Relaxed point defects in Cu2BeSiTe4 (I-4)

Each is one defect in a periodic cell, named by the atoms that it adds and removes. Nearby atoms may have rearranged, and its site needn't be the most stable one. Unless it was free, the lattice is the bulk crystal's, which may come from another functional.

One interstitial H atom (Be6Cu12HSi6Te24, charge +1), loosely relaxed in HSE06:
49
Lattice="2.9461 -8.8382 -5.7691 2.9461 8.8382 -5.7691 8.8382 -2.9461 5.7691" pbc="T T T"
Cu 5.894 -2.903 -8.656
Si 8.826 0 -8.635
Te 7.333 -4.459 -7.157
Te 4.452 -1.372 -7.157
Te 10.352 -1.371 -7.161
Te 7.332 1.422 -7.171
Te 4.451 4.518 -7.168
Cu 2.955 -8.8 -5.756
Be 5.89 -5.873 -5.782
Cu 2.958 -2.938 -5.771
Cu 8.854 -2.922 -5.773
Be 5.903 0.023 -5.786
Te 4.504 -4.446 -4.386
Te 10.392 -4.415 -4.366
Te 7.278 -1.435 -4.394
Te 13.178 -1.412 -4.378
Te 4.496 1.455 -4.401
Te 10.37 1.468 -4.361
Te 7.303 4.512 -4.424
Te 4.501 7.355 -4.387
Te 7.268 -7.286 -4.333
Si 5.83 3.066 -2.987
Cu 2.942 -5.869 -2.895
Cu 8.852 -5.856 -2.872
Si 5.897 -2.941 -2.894
Si 11.801 -2.916 -2.877
Cu 8.864 -0.071 -2.92
Cu 2.915 0.046 -2.915
Te 4.354 -1.534 -1.452
Te 7.525 1.733 -1.532
Te 10.269 -7.416 -1.381
Te 7.397 -4.315 -1.389
Te 10.292 -1.542 -1.376
Te 1.506 1.58 -1.396
Te 10.295 4.391 -1.402
H 6.191 1.287 -0.514
Be 8.829 -8.814 0.015
Cu 5.895 -5.879 -0.013
Be 2.933 -2.905 -0.027
Be 8.861 -2.948 -0.006
Cu 11.785 0.026 -0.006
Be 8.915 3.048 0.074
Cu 5.729 -0.191 0.207
Te 10.24 -4.385 1.382
Te 7.498 -1.513 1.41
Te 10.249 1.528 1.403
Si 8.843 -5.869 2.89
Cu 5.886 -2.91 2.878
Si 8.839 0.045 2.907

One interstitial H atom (Be6Cu12HSi6Te24, atomic moments summing to 0.6 μB), relaxed in HSE06:
49
Lattice="2.9461 -8.8382 -5.7691 2.9461 8.8382 -5.7691 8.8382 -2.9461 5.7691" pbc="T T T"
Cu 5.916 -2.956 -8.648
Si 8.768 0.029 -8.564
Cu 5.883 2.955 -8.625
Te 7.365 -4.511 -7.161
Te 4.457 -1.409 -7.16
Te 4.462 4.553 -7.161
Te 10.325 -1.381 -7.142
Te 7.262 1.405 -7.067
Be 5.908 -5.88 -5.768
Cu 8.851 -2.964 -5.763
Cu 2.948 -2.949 -5.755
Cu 2.973 2.96 -5.79
Cu 2.972 -8.825 -5.747
Be 5.845 -0.003 -5.721
Te 7.275 -7.356 -4.379
Te 4.503 -4.465 -4.365
Te 10.396 -4.478 -4.391
Te 7.278 -1.458 -4.392
Te 13.195 -1.434 -4.361
Te 4.478 1.444 -4.352
Te 10.437 1.46 -4.435
Te 7.299 4.496 -4.387
Te 4.502 7.342 -4.347
Cu 8.954 -0.079 -3.007
Cu 8.83 -5.903 -2.902
Si 11.8 -2.972 -2.897
Si 5.886 -2.935 -2.876
Cu 2.931 0.022 -2.852
Si 5.92 2.963 -2.917
Te 7.613 1.608 -1.577
Te 10.29 -7.436 -1.398
Te 7.401 -4.337 -1.409
Te 10.314 -1.561 -1.405
Te 4.428 -1.5 -1.375
Te 1.488 1.589 -1.391
Te 10.313 4.404 -1.417
H 5.548 1.716 -0.281
Cu 6.019 0.176 -0.121
Be 8.869 -8.85 -0.016
Cu 5.887 -5.872 -0.001
Be 2.964 -2.887 0.016
Be 8.837 -2.928 -0.015
Be 8.9 2.989 -0.017
Te 7.438 -1.455 1.347
Te 10.245 -4.348 1.39
Te 10.268 1.524 1.376
Si 8.848 -5.865 2.87
Cu 5.893 -2.885 2.866
Si 8.847 0.033 2.861

One interstitial H atom (Be6Cu12HSi6Te24, charge -1), loosely relaxed in HSE06:
49
Lattice="2.9461 -8.8382 -5.7691 2.9461 8.8382 -5.7691 8.8382 -2.9461 5.7691" pbc="T T T"
Cu 5.966 -2.945 -8.649
Te 7.366 -4.534 -7.157
Te 4.481 -1.417 -7.156
Te 10.358 -1.41 -7.16
Te 7.356 1.371 -7.182
Te 4.477 4.493 -7.196
Be 5.875 -5.993 -5.85
Cu 8.89 -3.006 -5.754
Be 5.939 -0.029 -5.766
Cu 3.025 2.887 -5.803
Cu 8.849 2.922 -5.773
Cu 2.994 -2.954 -5.72
Be 11.784 -0.014 -5.73
Te 7.323 -7.343 -4.391
Te 4.547 -4.507 -4.411
Te 10.442 -4.518 -4.363
Te 7.315 -1.485 -4.37
Te 13.199 -1.482 -4.393
Te 4.535 1.389 -4.372
Te 10.384 1.42 -4.354
Te 7.286 4.432 -4.396
Te 4.516 7.336 -4.404
Si 5.93 -8.849 -2.91
Cu 2.965 -5.917 -2.924
Si 5.863 -2.96 -2.89
Si 11.812 -2.977 -2.888
Cu 8.838 -0.027 -2.869
Si 5.917 2.919 -2.885
Cu 8.829 5.873 -2.907
Cu 8.82 -5.904 -2.841
Cu 2.839 0.105 -2.843
Te 4.335 -1.533 -1.461
Te 1.377 1.745 -1.531
Te 7.379 -4.339 -1.409
Te 10.304 -1.59 -1.395
Te 7.434 1.552 -1.379
Te 10.322 4.383 -1.415
Te 10.223 -7.388 -1.255
Cu 5.889 -0.062 -0.054
Cu 0.106 0.067 -0.089
Be 8.859 -2.997 -0.016
Be 2.961 -2.942 -0.023
Be 8.965 2.942 -0.014
Te 7.419 -1.615 1.303
Te 10.381 1.521 1.324
Te 10.257 -4.388 1.4
H 7.502 1.243 1.656
Si 8.42 0.404 2.485
Si 8.847 -5.888 2.876
